Relaxed crystal structures

Sr5ZrTi4O15 (R-3m), relaxed in r2SCAN+rVV10:
{"group": "R-3m", "cell": {"a": 5.574, "c": 34.224}, "sites": [["Sr", "3a", 0, 0, 0], ["Sr", "6c", 0, 0, 0.2026], ["Sr", "6c", 0, 0, 0.398], ["Zr", "3b", 0, 0, 0.5], ["Ti", "6c", 0, 0, 0.0982], ["Ti", "6c", 0, 0, 0.3005], ["O", "9e", 0.5, 0, 0], ["O", "18h", 0.1617, 0.8383, 0.1312], ["O", "18h", 0.1659, 0.8341, 0.7321]]}

HgTiO3 (R-3c), relaxed in r2SCAN+rVV10:
{"group": "R-3c", "cell": {"a": 5.373, "c": 13.582}, "sites": [["Hg", "6a", 0, 0, 0.25], ["Ti", "6b", 0, 0, 0], ["O", "18e", 0.4165, 0, 0.25]]}

Li2TiTeO6 (Pnn2), relaxed in r2SCAN+rVV10:
{"group": "Pnn2", "cell": {"a": 5.054, "b": 4.863, "c": 8.403}, "sites": [["Te", "2a", 0, 0, 0.092], ["Ti", "2b", 0, 0.5, 0.3971], ["Li", "2a", 0, 0, 0.6828], ["Li", "2b", 0, 0.5, 0.8081], ["O", "4c", 0.8502, 0.2423, 0.2491], ["O", "4c", 0.3194, 0.2034, 0.0804], ["O", "4c", 0.3254, 0.2936, 0.4237]]}

Li2TiMoO6 (Pnn2), relaxed in r2SCAN+rVV10:
{"group": "Pnn2", "cell": {"a": 5.018, "b": 4.879, "c": 8.335}, "sites": [["Mo", "2a", 0, 0, 0.11], ["Ti", "2b", 0, 0.5, 0.4219], ["Li", "2a", 0, 0, 0.7105], ["Li", "2b", 0, 0.5, 0.8287], ["O", "4c", 0.856, 0.2461, 0.2582], ["O", "4c", 0.3209, 0.2062, 0.0927], ["O", "4c", 0.3275, 0.3005, 0.4327]]}

ZnTiO3 (R-3), relaxed in r2SCAN+rVV10:
{"group": "R-3", "cell": {"a": 5.062, "c": 13.811}, "sites": [["Zn", "6c", 0, 0, 0.3606], ["Ti", "6c", 0, 0, 0.1457], ["O", "18f", 0.3166, 0.0202, 0.246]]}

PbZn2TiO6 (R3), relaxed in r2SCAN+rVV10:
{"group": "R3", "cell": {"a": 5.264, "c": 13.925}, "sites": [["Zn", "3a", 0, 0, 0.364], ["Zn", "3a", 0, 0, 0.6455], ["Ti", "3a", 0, 0, 0.146], ["Pb", "3a", 0, 0, 0.8672], ["O", "9b", 0.2745, 0.978, 0.2517], ["O", "9b", 0.6692, 0.9707, 0.7539]]}

PbCd2TiO6 (R3), relaxed in r2SCAN+rVV10:
{"group": "R3", "cell": {"a": 5.473, "c": 14.729}, "sites": [["Cd", "3a", 0, 0, 0.367], ["Cd", "3a", 0, 0, 0.6391], ["Ti", "3a", 0, 0, 0.1475], ["Pb", "3a", 0, 0, 0.8573], ["O", "9b", 0.2836, 1.0064, 0.2439], ["O", "9b", 0.6639, 0.9475, 0.756]]}

PbMgO3 (R-3), relaxed in r2SCAN+rVV10:
{"group": "R-3", "cell": {"a": 5.419, "c": 14.245}, "sites": [["Mg", "6c", 0, 0, 0.3538], ["Pb", "6c", 0, 0, 0.1397], ["O", "18f", 0.2919, 0.9904, 0.2521]]}

Pb3Mg4TiO12 (R3), relaxed in r2SCAN+rVV10:
{"group": "R3", "cell": {"a": 5.328, "c": 28.252}, "sites": [["Ti", "3a", 0, 0, 0.0715], ["Pb", "3a", 0, 0, 0.4321], ["Pb", "3a", 0, 0, 0.571], ["Pb", "3a", 0, 0, 0.9323], ["Mg", "3a", 0, 0, 0.176], ["Mg", "3a", 0, 0, 0.3256], ["Mg", "3a", 0, 0, 0.68], ["Mg", "3a", 0, 0, 0.8234], ["O", "9b", 0.722, 0.0184, 0.1239], ["O", "9b", 0.3303, 0.0325, 0.3762], ["O", "9b", 0.7126, 0.016, 0.6279], ["O", "9b", 0.2907, 0.9886, 0.8744]]}

PbCdO3 (R3c), relaxed in r2SCAN+rVV10:
{"group": "R3c", "cell": {"a": 5.69, "c": 14.568}, "sites": [["Cd", "6a", 0, 0, 0.283], ["Pb", "6a", 0, 0, 0.0064], ["O", "18b", 0.0524, 0.3611, 0.0713]]}

Pb3Mg4TiO12 (P1), relaxed in r2SCAN+rVV10:
{"group": "P1", "cell": {"a": 5.289, "b": 9.203, "c": 5.619, "alpha": 122.92, "beta": 89.91, "gamma": 90.01}, "sites": [["Ti", "1a", 0, 0, 0], ["Pb", "1a", 0.5007, 0.5038, 0.009], ["Pb", "1a", 0.0063, 0.5061, 0.5145], ["Pb", "1a", 0.4971, 0.0038, 0.5121], ["Mg", "1a", 0.0015, 0.2826, 0.8709], ["Mg", "1a", 0.4992, 0.7972, 0.8704], ["Mg", "1a", -0.0011, 0.7963, 0.3728], ["Mg", "1a", 0.5029, 0.28, 0.3595], ["O", "1a", 0.8512, 0.2203, 0.1627], ["O", "1a", 0.8135, 0.9003, 0.1653], ["O", "1a", 0.3212, 0.0444, 0.1698], ["O", "1a", 0.3414, 0.751, 0.1735], ["O", "1a", 0.3005, 0.3787, 0.1743], ["O", "1a", 0.8723, 0.5435, 0.1714], ["O", "1a", 0.6322, 0.5449, 0.6677], ["O", "1a", 0.1574, 0.7558, 0.6831], ["O", "1a", 0.2039, 0.3792, 0.6768], ["O", "1a", 0.1333, 0.0415, 0.6882], ["O", "1a", 0.6644, 0.2468, 0.6734], ["O", "1a", 0.7112, 0.8862, 0.6781]]}

Pb3Mg4TiO12 (R3), relaxed in r2SCAN:
{"group": "R3", "cell": {"a": 5.309, "c": 28.444}, "sites": [["Ti", "3a", 0, 0, 0.25], ["Pb", "3a", 0, 0, 0.0004], ["Pb", "3a", 0, 0, 0.5035], ["Pb", "3a", 0, 0, 0.7517], ["Mg", "3a", 0, 0, 0.1473], ["Mg", "3a", 0, 0, 0.3953], ["Mg", "3a", 0, 0, 0.6428], ["Mg", "3a", 0, 0, 0.8955], ["O", "9b", 0.9718, 0.6197, 0.0284], ["O", "9b", 0.3387, 0.0279, 0.278], ["O", "9b", 0.9633, 0.6144, 0.5324], ["O", "9b", 0.3806, 0.0248, 0.7799]]}

Pb3Mg4TiO12 (Pbca), relaxed in r2SCAN+rVV10:
{"group": "Pbca", "cell": {"a": 9.857, "b": 9.823, "c": 9.848}, "sites": [["Ti", "4a", 0, 0, 0], ["Pb", "4b", 0, 0, 0.5], ["Pb", "8c", 0.2858, 0.0015, 0.2546], ["Mg", "8c", 0.2533, 0.2826, 0.003], ["Mg", "8c", 0.0007, 0.2536, 0.2878], ["O", "8c", 0.1349, 0.127, 0.9231], ["O", "8c", 0.919, 0.1382, 0.1269], ["O", "8c", 0.1244, 0.9146, 0.1367], ["O", "8c", 0.636, 0.6403, 0.4037], ["O", "8c", 0.4021, 0.6439, 0.6391], ["O", "8c", 0.6369, 0.3937, 0.6353]]}
